Relaxed point defects in CuSeNa (P4/nmm)

Each is one defect in a periodic cell, named by the atoms that it adds and removes. Nearby atoms may have rearranged, and its site needn't be the most stable one. Unless it was free, the lattice is the bulk crystal's, which may come from another functional.

One Se vacancy (Cu20Na20Se19), relaxed in r2SCAN:
59
Lattice="4.053 8.1061 -6.8243 4.053 8.1061 6.8243 8.1061 -4.053 6.8243" pbc="T T T"
Na 7.072 7.135 -3.886
Na 5.047 5.07 -1.642
Na 9.155 5.085 -1.507
Na 5.052 9.137 -1.471
Se 7.062 7.111 -0.865
Se 7.077 11.147 -0.868
Se 3.032 3.051 -0.767
Cu 2.274 1.035 0.703
Cu 9.031 3.023 0.704
Cu 5.126 3.091 0.704
Cu 3.06 5.134 0.68
Cu 7.084 5.066 0.697
Cu 11.883 5.079 0.703
Cu 5.056 7.024 0.688
Cu 9.048 7.181 0.697
Cu 7.178 9.119 0.689
Cu 11.074 9.13 0.684
Cu 9.075 11.095 0.679
Cu 7.044 13.139 0.68
Cu 9.115 15.176 0.775
Se 5.052 9.137 2.118
Se 4.995 1.019 2.151
Se 9.09 1.03 2.238
Se 5.067 5.084 2.238
Se 9.162 5.095 2.151
Se 9.099 13.178 2.194
Se 9.102 9.151 2.276
Na 3.024 3.03 2.916
Na 11.133 3.084 2.916
Na 11.138 7.085 2.938
Na 7.079 3.057 3.02
Na 7.097 7.088 3.013
Na 7.065 11.162 3.023
Na 11.132 11.163 2.995
Na 5.052 9.137 5.043
Na 5.066 1.018 5.142
Na 9.091 5.095 5.142
Na 9.106 1.017 5.241
Na 5.051 5.097 5.241
Na 13.163 9.15 5.182
Na 9.056 9.135 5.317
Se 7.067 -1.013 6.045
Se 7.079 3.057 6.021
Se 11.134 3.073 5.956
Se 7.09 7.127 6.045
Se 11.148 7.109 5.959
Se 11.132 11.163 5.963
Se 15.178 11.169 6.057
Cu 9.136 3.125 7.504
Cu 7.137 5.09 7.508
Cu 11.032 5.101 7.513
Cu 9.162 7.039 7.522
Cu 13.155 7.196 7.512
Cu 11.126 9.155 7.521
Cu 9.096 -0.956 7.599
Se 9.111 1.042 9.019
Se 9.108 5.069 9.1
Na 11.145 3.058 9.848
Na 11.114 7.132 9.838
